Relaxed surfaces of CsMgBi (P63/mmc)

Miller indices refer to the conventional cell with roughly a = 5.0 Å, c = 11.4 Å. A slab's termination, or an adsorbate's site, needn't be the most stable one. Unless it was free, the lattice is the bulk crystal's, which may come from another functional.

A (0001) slab (2 Bi, 2 Cs and 2 Mg atoms), relaxed in r2SCAN+rVV10 with the first 3 atoms held:
6
Lattice="4.9392 0 0 -2.4696 4.2775 0 0 0 25.4052" pbc="T T F"
Mg 2.47 1.426 11.198
Bi 0 2.852 11.198
Cs 0 0 14.207
Cs 0 0 8.349
Bi 2.47 1.426 16.862
Mg 0 2.852 17.383

A (10-12) slab (20 Bi, 20 Cs and 20 Mg atoms), relaxed in r2SCAN+rVV10:
60
Lattice="9.8785 0 0 0 14.7647 0 0 0 31.4872" pbc="T T F"
Cs 2.456 11.555 7.012
Cs 7.395 11.555 7.012
Bi 4.926 8.941 8.057
Bi 9.865 8.941 8.057
Cs 4.926 5.015 8.709
Cs 9.865 5.015 8.709
Bi 4.926 0.616 9.196
Bi 9.865 0.616 9.196
Mg 2.456 8.197 9.206
Mg 7.395 8.197 9.206
Mg 2.456 14.27 9.976
Mg 7.395 14.27 9.976
Bi 2.456 6.489 11.616
Bi 7.395 6.489 11.616
Mg 4.926 13.926 11.681
Mg 9.865 13.926 11.681
Cs 4.926 9.831 11.948
Cs 9.865 9.831 11.948
Cs 2.456 2.588 12.292
Cs 7.395 2.588 12.292
Mg 4.926 5.741 12.829
Mg 9.865 5.741 12.829
Bi 2.456 13.184 12.842
Bi 7.395 13.184 12.842
Mg 2.456 11.341 15.055
Mg 7.395 11.341 15.055
Bi 4.926 4.059 15.199
Bi 9.865 4.059 15.199
Cs 2.456 7.328 15.71
Cs 7.395 7.328 15.71
Cs 4.926 14.711 15.71
Cs 9.865 14.711 15.71
Bi 4.926 10.597 16.221
Bi 9.865 10.597 16.221
Mg 2.456 3.315 16.365
Mg 7.395 3.315 16.365
Bi 2.456 1.473 18.578
Bi 7.395 1.473 18.578
Mg 4.926 8.916 18.591
Mg 9.865 8.916 18.591
Cs 2.456 12.068 19.129
Cs 7.395 12.068 19.129
Cs 4.926 4.825 19.472
Cs 9.865 4.825 19.472
Mg 4.926 0.731 19.739
Mg 9.865 0.731 19.739
Bi 2.456 8.167 19.804
Bi 7.395 8.167 19.804
Mg 2.456 0.386 21.444
Mg 7.395 0.386 21.444
Mg 2.456 6.459 22.214
Mg 7.395 6.459 22.214
Bi 4.926 14.041 22.224
Bi 9.865 14.041 22.224
Cs 4.926 9.641 22.711
Cs 9.865 9.641 22.711
Bi 4.926 5.716 23.364
Bi 9.865 5.716 23.364
Cs 2.456 3.102 24.408
Cs 7.395 3.102 24.408
